Relaxed surfaces of VTi5Rh6 (P4/mmm)

Miller indices refer to the conventional cell with roughly a = 4.1 Å, c = 10.2 Å. A slab's termination, or an adsorbate's site, needn't be the most stable one. Unless it was free, the lattice is the bulk crystal's, which may come from another functional.

A (100) slab (36 Rh, 30 Ti and 6 V atoms), relaxed in r2SCAN with the first 24 atoms held:
72
Lattice="8.259 0 0 -4.1295 10.2371 0 0 0 25.0758" pbc="T T F"
V 0 0 11.5
V 4.129 0 11.5
Rh 2.065 1.773 11.5
Rh 6.194 1.773 11.5
Ti 0 3.408 11.5
Ti 4.129 3.408 11.5
Rh -2.065 5.119 11.5
Rh 2.065 5.119 11.5
Ti 0 6.829 11.5
Ti 4.129 6.829 11.5
Rh -2.065 8.464 11.5
Rh 2.065 8.464 11.5
Ti 2.065 0 13.575
Ti 6.194 0 13.575
Rh 0 1.775 13.575
Rh 4.129 1.775 13.575
Ti 2.065 3.418 13.575
Ti 6.194 3.418 13.575
Rh 0 5.119 13.575
Rh 4.129 5.119 13.575
Ti -2.065 6.819 13.575
Ti 2.065 6.819 13.575
Rh 0 8.462 13.575
Rh 4.129 8.462 13.575
Ti 0 3.465 7.117
Ti 4.129 3.465 7.117
Ti 0 6.772 7.117
Ti 4.129 6.772 7.117
V 0 0 7.412
V 4.129 0 7.412
Rh -2.065 5.119 7.417
Rh 2.065 5.119 7.417
Rh 2.065 1.862 7.513
Rh 6.194 1.862 7.513
Rh -2.065 8.376 7.513
Rh 2.065 8.376 7.513
Ti 2.065 3.446 9.335
Ti 6.194 3.446 9.335
Ti -2.065 6.791 9.335
Ti 2.065 6.791 9.335
Ti 2.065 0 9.447
Ti 6.194 0 9.447
Rh 0 5.119 9.402
Rh 4.129 5.119 9.402
Rh 0 1.903 9.453
Rh 4.129 1.903 9.453
Rh 0 8.334 9.453
Rh 4.129 8.334 9.453
V 0 0 15.617
V 4.129 0 15.617
Rh 2.065 1.953 15.635
Rh 6.194 1.953 15.635
Rh -2.065 8.284 15.635
Rh 2.065 8.284 15.635
Ti 0 3.464 15.749
Ti 4.129 3.464 15.749
Rh -2.065 5.119 15.678
Rh 2.065 5.119 15.678
Ti 0 6.774 15.749
Ti 4.129 6.774 15.749
Ti 2.065 0 17.425
Ti 6.194 0 17.425
Rh 0 1.853 17.572
Rh 4.129 1.853 17.572
Rh 0 8.384 17.572
Rh 4.129 8.384 17.572
Rh 0 5.119 17.677
Rh 4.129 5.119 17.677
Ti 2.065 3.444 17.975
Ti 6.194 3.444 17.975
Ti -2.065 6.793 17.975
Ti 2.065 6.793 17.975

A (103) slab (24 Rh, 20 Ti and 4 V atoms, net moment 0.7 μB), relaxed in r2SCAN with the first 24 atoms held:
48
Lattice="4.1503 0 0 0 16.0709 0 0 0 24.0119" pbc="T T F"
Ti 2.075 2.598 10.038
Ti 2.075 7.958 10.034
Rh 2.075 10.681 9.98
Ti 2.075 13.319 10.03
Rh 2.075 15.994 10.034
Rh 2.075 5.236 10.087
Rh 0 1.514 11.349
Ti 0 4.195 11.346
V 0 9.55 11.349
Rh 0 12.271 11.297
Rh 0 6.829 11.401
Ti 0 14.904 11.352
Rh 2.075 13.864 12.611
Ti 2.075 0.431 12.66
Rh 2.075 3.106 12.664
Ti 2.075 5.781 12.668
Rh 2.075 8.419 12.718
Ti 2.075 11.141 12.664
Rh 0 15.454 13.928
Ti 0 2.017 13.983
Rh 0 4.698 13.98
Ti 0 7.379 13.976
Rh 0 10.012 14.031
V 0 12.733 13.98
Ti 2.075 9.886 7.475
Ti 2.075 15.23 7.491
Ti 2.075 4.684 7.628
Rh 2.075 1.885 7.718
Rh 2.075 7.338 7.688
Rh 2.075 12.58 7.691
Ti 0 0.975 8.648
Ti 0 11.683 8.636
V 0 6.366 8.667
Rh 0 9.134 8.691
Rh 0 14.47 8.718
Rh 0 3.713 8.79
Rh 2.075 0.901 15.23
Rh 2.075 6.248 15.283
Rh 2.075 11.586 15.305
Ti 2.075 14.342 15.259
Ti 2.075 3.68 15.352
Ti 2.075 9.046 15.367
Rh 0 2.811 16.296
Rh 0 8.173 16.314
Rh 0 13.512 16.324
V 0 0.086 16.482
Ti 0 5.52 16.526
Ti 0 10.89 16.518

A (102) slab (48 Rh, 40 Ti and 8 V atoms, net moment 1.1 μB), relaxed in r2SCAN with the first 36 atoms held:
96
Lattice="8.259 0 0 -4.1295 13.1795 0 0 0 27.595" pbc="T T F"
Ti 2.065 1.376 11.645
Ti 6.194 1.376 11.645
Rh 0 8.024 11.692
Rh 4.129 8.024 11.692
V 0 5.338 12.186
V 4.129 5.338 12.186
Rh -2.065 11.928 12.186
Rh 2.065 11.928 12.186
Rh 0 2.652 12.679
Rh 4.129 2.652 12.679
Ti -2.065 9.299 12.726
Ti 2.065 9.299 12.726
Ti 0 0.076 13.263
Ti 4.129 0.076 13.263
Rh -2.065 6.715 13.303
Rh 2.065 6.715 13.303
Ti 2.065 4.031 13.797
Ti 6.194 4.031 13.797
Rh 0 10.621 13.797
Rh 4.129 10.621 13.797
Rh 2.065 1.346 14.292
Rh 6.194 1.346 14.292
Ti 0 7.985 14.332
Ti 4.129 7.985 14.332
Rh 0 5.41 14.916
Rh 4.129 5.41 14.916
Ti -2.065 11.942 14.869
Ti 2.065 11.942 14.869
V 0 2.724 15.409
V 4.129 2.724 15.409
Rh -2.065 9.314 15.409
Rh 2.065 9.314 15.409
Rh 0 0.038 15.903
Rh 4.129 0.038 15.903
Ti -2.065 6.685 15.95
Ti 2.065 6.685 15.95
Rh 4.129 2.914 7.701
Ti 4.129 0.429 7.968
Ti 0 0.496 7.979
Ti 2.09 4.384 8.4
Ti 6.169 4.384 8.4
Rh -2.049 6.973 8.365
Rh 2.049 6.973 8.365
Rh 4.129 11.016 8.64
Rh 0 10.947 8.653
V 0 8.259 8.945
V 4.129 8.264 8.936
Rh 1.99 1.504 9.009
Rh 6.269 1.504 9.009
Ti -2.064 12.051 9.404
Ti 2.064 12.051 9.404
Rh 0 5.334 9.462
Rh 4.129 5.412 9.478
Ti 0 2.853 9.912
Ti 4.129 2.853 9.999
Rh -2.073 9.384 10.166
Rh 2.073 9.384 10.166
Rh 0 0.171 10.607
Rh 4.129 0.194 10.566
Ti -2.054 6.682 10.671
Ti 2.054 6.682 10.671
Rh 2.058 3.928 11.014
Rh 6.201 3.928 11.014
Ti 0 10.678 11.037
Ti 4.129 10.669 11.031
Ti 0 10.571 16.475
Ti 4.129 10.569 16.469
Rh 2.062 4.142 16.583
Rh 6.197 4.142 16.583
Ti 2.074 1.363 17.006
Ti 6.185 1.363 17.006
Rh 0 7.948 17.023
Rh 4.129 7.944 17.075
Rh -2.065 11.785 17.449
Rh 2.065 11.785 17.449
Ti 4.129 5.237 17.593
Ti 0 5.235 17.664
Rh 0 2.722 18.076
Rh 4.129 2.694 18.125
Ti -2.057 9.147 18.212
Ti 2.057 9.147 18.212
Rh -1.992 6.556 18.612
Rh 1.992 6.556 18.612
V 0 13.111 18.662
V 4.129 13.13 18.66
Rh 0 10.317 18.992
Rh 4.129 10.341 18.986
Ti 2.058 3.729 19.224
Ti 6.201 3.729 19.224
Rh 2.056 1.183 19.399
Rh 6.203 1.183 19.399
Ti 0 7.576 19.633
Ti 4.129 7.665 19.67
Rh 4.129 5.156 19.89
Ti -2.06 11.708 19.909
Ti 2.06 11.708 19.909

A (101) slab (48 Rh, 40 Ti and 8 V atoms), relaxed in r2SCAN with the first 44 atoms held:
96
Lattice="8.3006 0 0 0 11.0386 0 0 0 30.0186" pbc="T T F"
Rh 0 0.673 11.843
Rh 4.15 0.673 11.843
Ti 0 6.251 11.819
Ti 4.15 6.251 11.819
Rh 2.075 4.736 12.43
Rh 6.225 4.736 12.43
Ti 2.075 10.186 12.458
Ti 6.225 10.186 12.458
V 0 3.09 13.094
V 4.15 3.09 13.094
Rh 0 8.609 13.094
Rh 4.15 8.609 13.094
Ti 2.075 7.032 13.731
Ti 6.225 7.032 13.731
Rh 2.075 1.443 13.759
Rh 6.225 1.443 13.759
Rh 0 5.507 14.346
Rh 4.15 5.507 14.346
Ti 0 10.967 14.37
Ti 4.15 10.967 14.37
Ti 2.075 3.862 15.009
Ti 6.225 3.862 15.009
Rh 2.075 9.381 15.009
Rh 6.225 9.381 15.009
Ti 0 7.795 15.649
Ti 4.15 7.795 15.649
Rh 0 2.217 15.673
Rh 4.15 2.217 15.673
Ti 2.075 0.692 16.288
Ti 6.225 0.692 16.288
Rh 2.075 6.281 16.26
Rh 6.225 6.281 16.26
V 0 4.634 16.924
V 4.15 4.634 16.924
Rh 0 10.154 16.924
Rh 4.15 10.154 16.924
Rh 2.075 2.988 17.588
Rh 6.225 2.988 17.588
Ti 2.075 8.576 17.56
Ti 6.225 8.576 17.56
Ti 0 1.474 18.199
Ti 4.15 1.474 18.199
Rh 0 7.052 18.176
Rh 4.15 7.052 18.176
Rh 2.075 5.925 7.63
Ti 2.075 0.407 7.668
Ti 0.11 4.137 7.982
Ti 4.04 4.137 7.982
Rh 0.097 9.831 8.223
Rh 4.053 9.831 8.223
Ti 2.075 8.313 8.427
Ti 6.225 8.298 8.524
Rh 2.075 2.804 8.778
Rh 6.225 3.156 8.77
V 4.353 1.322 9.133
V 8.098 1.322 9.133
Rh 4.257 6.849 9.259
Rh 8.194 6.849 9.259
Ti 6.225 5.415 9.709
Ti 2.075 5.351 9.82
Rh 2.075 0.165 10.024
Rh 6.225 10.607 10.002
Rh 0.023 3.963 10.533
Rh 4.127 3.963 10.533
Ti 0.122 9.316 10.48
Ti 4.029 9.316 10.48
Ti 6.225 2.249 11.196
Rh 2.075 7.673 11.168
Rh 6.225 7.832 11.156
Ti 2.075 2.361 11.302
Ti 6.225 5.363 18.716
Ti 2.075 5.475 18.823
Rh 6.225 0.051 18.851
Rh 2.075 10.931 18.863
Rh 4.173 3.761 19.486
Rh 8.278 3.761 19.486
Ti 4.272 9.447 19.539
Ti 8.179 9.447 19.539
Rh 6.225 7.559 19.995
Rh 2.075 8.156 20.017
Ti 6.225 2.373 20.199
Ti 2.075 2.309 20.309
Rh 0.107 0.875 20.76
Rh 4.044 0.875 20.76
V 0.202 6.402 20.886
V 3.948 6.402 20.886
Rh 2.075 4.568 21.248
Rh 6.225 4.92 21.24
Ti 2.075 10.465 21.494
Ti 6.225 10.45 21.591
Rh 4.247 8.932 21.795
Rh 8.204 8.932 21.795
Ti 4.26 3.587 22.036
Ti 8.191 3.587 22.036
Rh 6.225 1.799 22.388
Ti 6.225 7.317 22.35

A (111) slab (48 Rh, 40 Ti and 8 V atoms), relaxed in r2SCAN with the first 32 atoms held:
96
Lattice="11.0386 0 0 3.0896 11.2945 0 0 0 25.0228" pbc="T T F"
Rh 3.202 0.68 11.104
Ti 8.721 0.68 11.104
Rh 3.975 3.503 11.104
V 9.494 3.503 11.104
Rh 4.747 6.327 11.104
Ti 10.266 6.327 11.104
Rh 5.519 9.151 11.104
V 11.039 9.151 11.104
Ti 1.616 2.639 12.041
Rh 7.077 2.655 12.024
Ti 2.397 5.46 12.044
Rh 7.847 5.479 12.023
Ti 3.161 8.286 12.041
Rh 8.622 8.302 12.024
Ti 3.942 11.107 12.044
Rh 9.392 11.126 12.023
Ti 4.788 1.771 12.982
Rh 10.366 1.755 12.999
Ti 5.552 4.597 12.979
Rh 11.14 4.578 13
Ti 6.333 7.418 12.982
Rh 11.911 7.402 12.999
Ti 7.097 10.244 12.979
Rh 12.685 10.225 13
Rh 2.43 0.906 13.919
V 7.949 0.906 13.919
Rh 3.202 3.73 13.919
Ti 8.721 3.73 13.919
Rh 3.975 6.553 13.919
V 9.494 6.553 13.919
Rh 4.747 9.377 13.919
Ti 10.266 9.377 13.919
Ti 6.572 1.252 7.301
Ti 7.221 4.114 7.262
Ti 8.117 6.899 7.301
Ti 8.765 9.761 7.262
Rh 0.779 1.326 7.585
Rh 1.549 4.162 7.59
Rh 2.324 6.973 7.585
Rh 3.094 9.81 7.59
Rh 4.284 0.388 8.326
Rh 5.048 3.187 8.324
Rh 5.829 6.035 8.326
Rh 6.593 8.835 8.324
V 9.536 0.44 8.518
V 11.081 6.087 8.518
Ti 10.345 3.231 8.565
Ti 11.89 8.878 8.565
Ti 2.56 2.367 8.957
Ti 3.346 5.186 8.967
Ti 4.105 8.014 8.957
Ti 4.89 10.833 8.967
Rh 7.805 2.455 9.149
Rh 8.591 5.253 9.15
Rh 9.35 8.103 9.149
Rh 10.135 10.901 9.15
Ti 5.546 1.548 10.142
Ti 6.304 4.376 10.135
Ti 7.09 7.195 10.142
Ti 7.849 10.023 10.135
Rh 11.334 1.464 10.259
Rh 12.093 4.311 10.26
Rh 12.879 7.111 10.259
Rh 13.638 9.958 10.26
Rh 5.35 0.099 14.762
Rh 6.108 2.945 14.763
Rh 6.895 5.746 14.762
Rh 7.653 8.593 14.763
Ti 0.1 0.033 14.887
Ti 0.859 2.861 14.88
Ti 1.645 5.681 14.887
Ti 2.403 8.509 14.88
Rh 9.638 1.954 15.874
Rh 10.397 4.803 15.873
Rh 11.183 7.601 15.874
Rh 11.942 10.451 15.873
Ti 3.844 2.043 16.066
Ti 4.603 4.871 16.056
Ti 5.389 7.69 16.066
Ti 6.148 10.518 16.056
Ti 7.098 1.178 16.458
V 7.907 3.97 16.504
Ti 8.643 6.826 16.458
V 9.452 9.617 16.504
Rh 1.356 1.222 16.699
Rh 2.12 4.022 16.696
Rh 2.901 6.869 16.699
Rh 3.665 9.669 16.696
Rh 4.855 0.247 17.432
Rh 5.625 3.083 17.438
Rh 6.4 5.894 17.432
Rh 7.17 8.731 17.438
Ti 10.871 3.158 17.722
Ti 12.416 8.805 17.722
Ti 10.222 0.296 17.761
Ti 11.767 5.943 17.761

A (211) slab (36 Rh, 30 Ti and 6 V atoms, net moment 1.8 μB), relaxed in r2SCAN with the first 28 atoms held:
72
Lattice="9.2432 0 0 -3.6898 10.4037 0 0 0 25.9635" pbc="T T F"
Rh 5.535 4.541 10.999
V 3.69 9.743 10.999
Rh 2.758 1.086 11.315
Ti 0.913 6.215 11.302
Ti 7.38 2.693 11.606
Rh 5.535 7.832 11.595
Rh 2.758 4.376 11.911
Ti 0.913 9.578 11.911
Rh -0.019 0.919 12.227
Ti -1.864 6.059 12.216
Ti 4.603 2.537 12.52
Rh 2.758 7.665 12.507
Rh -0.019 4.21 12.824
V -1.864 9.412 12.824
Rh 6.448 0.756 13.14
Ti 4.603 5.884 13.127
Ti 1.826 2.362 13.431
Rh -0.019 7.502 13.42
Rh 6.448 4.045 13.736
Ti 4.603 9.247 13.736
Ti 1.826 5.728 14.041
Rh 3.671 0.588 14.052
Ti 8.293 2.206 14.345
Rh 6.448 7.335 14.332
Rh 3.671 3.88 14.648
V 1.826 9.082 14.648
Rh 0.894 0.425 14.964
Ti -0.95 5.554 14.951
Ti 2.862 6.983 7.623
V 9.006 0.015 7.656
Ti 0.507 3.34 8.031
Rh -1.902 8.722 8.25
Rh 4.571 5.173 8.403
Ti -0.001 6.998 8.39
Ti 2.692 10.255 8.623
Rh 1.769 1.307 8.71
Ti 6.479 3.479 8.791
Rh 4.503 8.356 8.874
Rh 1.741 5.19 9.141
Ti 6.465 6.61 9.264
V 0.031 10.062 9.323
Rh 8.19 1.628 9.433
Ti 3.564 3.045 9.44
Rh 1.827 8.061 9.741
Rh -0.99 4.794 9.99
Ti -2.837 9.877 10.248
Rh 5.469 1.565 10.328
Ti 3.739 6.333 10.357
Ti 0.946 2.916 10.589
Rh -0.919 7.848 10.707
Rh 3.704 7 15.176
Ti 5.477 2.057 15.319
Rh 0.909 3.709 15.55
Ti -0.864 8.883 15.551
Rh 7.383 0.339 15.825
Ti 5.657 5.306 16.139
Rh 0.991 6.78 16.142
Ti 2.759 1.829 16.327
V 5.508 8.722 16.334
Rh 7.461 3.259 16.51
Rh 4.709 0.109 16.748
Rh -1.752 6.867 16.901
Ti 2.785 5.167 16.963
Ti 2.684 8.517 17.134
Ti 0.004 1.556 17.277
Rh 4.666 3.198 17.304
Rh -1.847 10.208 17.452
Ti -0.257 4.797 17.66
Rh 4.547 6.792 17.739
Ti 6.356 1.259 18.078
Rh 1.733 3.243 18.119
Rh 4.489 10.014 18.31
